Relaxed surfaces of PdAl2Si3S12Ba2 (I4/mcm)

Miller indices refer to the conventional cell with roughly a = 7.7 Å, c = 35.2 Å. A slab's termination, or an adsorbate's site, needn't be the most stable one. Unless it was free, the lattice is the bulk crystal's, which may come from another functional.

A (100) slab (12 Al, 12 Ba, 6 Pd, 72 S and 18 Si atoms), relaxed in r2SCAN:
120
Lattice="7.8197 0 0 0 34.9775 0 0 0 26.0552" pbc="T T F"
S 5.143 4.597 7.941
S 2.827 7.31 7.929
S 4.993 10.178 7.929
S 2.676 12.892 7.941
S 2.676 22.086 7.941
S 4.993 24.799 7.929
S 2.827 27.667 7.929
S 5.143 30.38 7.941
S 2.551 1.654 7.967
S 5.269 15.835 7.967
S 5.269 19.142 7.967
S 2.551 33.324 7.967
Al 3.882 3.014 9.033
Al 3.938 14.475 9.033
Al 3.938 20.502 9.033
Al 3.882 31.964 9.033
Si 3.99 5.939 9.101
Si 3.91 8.744 9.077
Si 3.83 11.549 9.101
Si 3.83 23.428 9.101
Si 3.91 26.233 9.077
Si 3.99 29.038 9.101
Pd 3.802 0 9.151
Ba 0.014 2.941 9.238
Ba 7.805 14.548 9.238
Pd 4.018 17.489 9.151
Ba 7.805 20.43 9.238
Ba 0.014 32.036 9.238
S 5.096 7.388 10.227
S 2.723 10.1 10.227
S 2.723 24.877 10.227
S 5.096 27.589 10.227
S 5.125 1.665 10.268
S 2.766 4.633 10.278
S 5.054 12.856 10.278
S 2.695 15.824 10.268
S 2.695 19.154 10.268
S 5.054 22.122 10.278
S 2.766 30.345 10.278
S 5.125 33.313 10.268
S 1.216 1.657 11.821
S 6.603 15.831 11.821
S 6.603 19.146 11.821
S 1.216 33.32 11.821
S 6.637 4.62 11.856
S 1.147 7.352 11.885
S 6.673 10.136 11.885
S 1.183 12.869 11.856
S 1.183 22.108 11.856
S 6.673 24.841 11.885
S 1.147 27.625 11.885
S 6.637 30.358 11.856
Pd 0 0 13.028
Ba 3.91 2.875 13.028
Al 0 3.03 13.028
Si 0 5.962 13.028
Si 0 8.744 13.028
Si 0 11.526 13.028
Al 0 14.459 13.028
Ba 3.91 14.613 13.028
Pd 0 17.489 13.028
Ba 3.91 20.364 13.028
Al 0 20.519 13.028
Si 0 23.451 13.028
Si 0 26.233 13.028
Si 0 29.015 13.028
Al 0 31.947 13.028
Ba 3.91 32.102 13.028
S 6.603 1.657 14.234
S 1.183 4.62 14.199
S 6.673 7.352 14.17
S 1.147 10.136 14.17
S 6.637 12.869 14.199
S 1.216 15.831 14.234
S 1.216 19.146 14.234
S 6.637 22.108 14.199
S 1.147 24.841 14.17
S 6.673 27.625 14.17
S 1.183 30.358 14.199
S 6.603 33.32 14.234
S 2.695 1.665 15.787
S 5.054 4.633 15.777
S 2.723 7.388 15.829
S 5.096 10.1 15.829
S 2.766 12.856 15.777
S 5.125 15.824 15.787
S 5.125 19.154 15.787
S 2.766 22.122 15.777
S 5.096 24.877 15.829
S 2.723 27.589 15.829
S 5.054 30.345 15.777
S 2.695 33.313 15.787
Ba 7.805 2.941 16.817
Ba 0.014 14.548 16.817
Ba 0.014 20.43 16.817
Ba 7.805 32.036 16.817
Pd 4.018 0 16.904
Pd 3.802 17.489 16.904
Al 3.938 3.014 17.022
Si 3.83 5.939 16.954
Si 3.91 8.744 16.978
Si 3.99 11.549 16.954
Al 3.882 14.475 17.022
Al 3.882 20.502 17.022
Si 3.99 23.428 16.954
Si 3.91 26.233 16.978
Si 3.83 29.038 16.954
Al 3.938 31.964 17.022
S 5.269 1.654 18.088
S 2.676 4.597 18.114
S 4.993 7.31 18.127
S 2.827 10.178 18.127
S 5.143 12.892 18.114
S 2.551 15.835 18.088
S 2.551 19.142 18.088
S 5.143 22.086 18.114
S 2.827 24.799 18.127
S 4.993 27.667 18.127
S 2.676 30.38 18.114
S 5.269 33.324 18.088

A (110) slab (8 Al, 8 Ba, 4 Pd, 48 S and 12 Si atoms), relaxed in r2SCAN:
80
Lattice="11.0587 0 0 -5.5294 17.4887 0 0 0 26.8587" pbc="T T F"
Ba 5.315 2.658 8.412
Ba 5.743 14.831 8.412
S 2.538 1.651 8.871
S 7.977 4.56 8.938
S 3.081 12.929 8.938
S -2.538 15.838 8.871
S 2.747 7.283 8.99
S -2.747 10.206 8.99
S -1.292 7.294 10.438
S 1.292 10.195 10.438
Pd 2.765 0 10.594
Al 2.421 2.999 10.604
Si 8.099 5.948 10.551
S 6.548 7.422 10.574
Si 2.836 8.734 10.557
Si 8.223 8.754 10.557
S 4.51 10.067 10.574
Si 2.96 11.541 10.551
Al -2.421 14.49 10.604
S 9.96 1.699 10.654
Al 8.259 3.046 10.654
S 4.232 4.527 10.667
S 0.914 4.692 10.671
Si 2.619 5.939 10.66
Si -2.619 11.549 10.66
S -0.914 12.797 10.671
S 6.826 12.962 10.667
Al 2.799 14.443 10.654
S 1.098 15.79 10.654
Pd 8.294 0 10.77
S 6.567 1.6 10.828
S 4.491 15.888 10.828
S 2.738 7.396 12.219
S -2.738 10.092 12.219
S 2.556 1.645 12.326
S 8.154 4.682 12.269
S 2.905 12.807 12.269
S -2.556 15.844 12.326
Ba -0.195 2.904 13.412
Ba 5.335 2.904 13.447
Ba 0.195 14.585 13.412
Ba 5.724 14.585 13.447
S 8.085 1.645 14.533
S 2.974 15.844 14.533
S 2.625 4.682 14.59
S 8.267 7.396 14.64
S 2.791 10.092 14.64
S -2.625 12.807 14.59
S 1.038 1.6 16.031
S -1.038 15.888 16.031
Pd 2.765 0 16.089
S 4.431 1.699 16.205
Al 2.73 3.046 16.205
S -1.297 4.527 16.192
S 6.443 4.692 16.187
Si 8.149 5.939 16.199
Si 2.91 11.549 16.199
S 4.615 12.797 16.187
S 1.297 12.962 16.192
Al -2.73 14.443 16.205
S -4.431 15.79 16.205
Pd 8.294 0 16.265
Al 7.951 2.999 16.255
Si 2.57 5.948 16.308
S 1.019 7.422 16.285
Si -2.693 8.734 16.302
Si 2.693 8.754 16.302
S -1.019 10.067 16.285
Si -2.57 11.541 16.308
Al 3.108 14.49 16.255
S 4.237 7.294 16.421
S 6.822 10.195 16.421
S 2.448 4.56 17.92
S 8.276 7.283 17.869
S 2.783 10.206 17.869
S -2.448 12.929 17.92
S 8.067 1.651 17.988
S 2.991 15.838 17.988
Ba -0.214 2.658 18.447
Ba 0.214 14.831 18.447
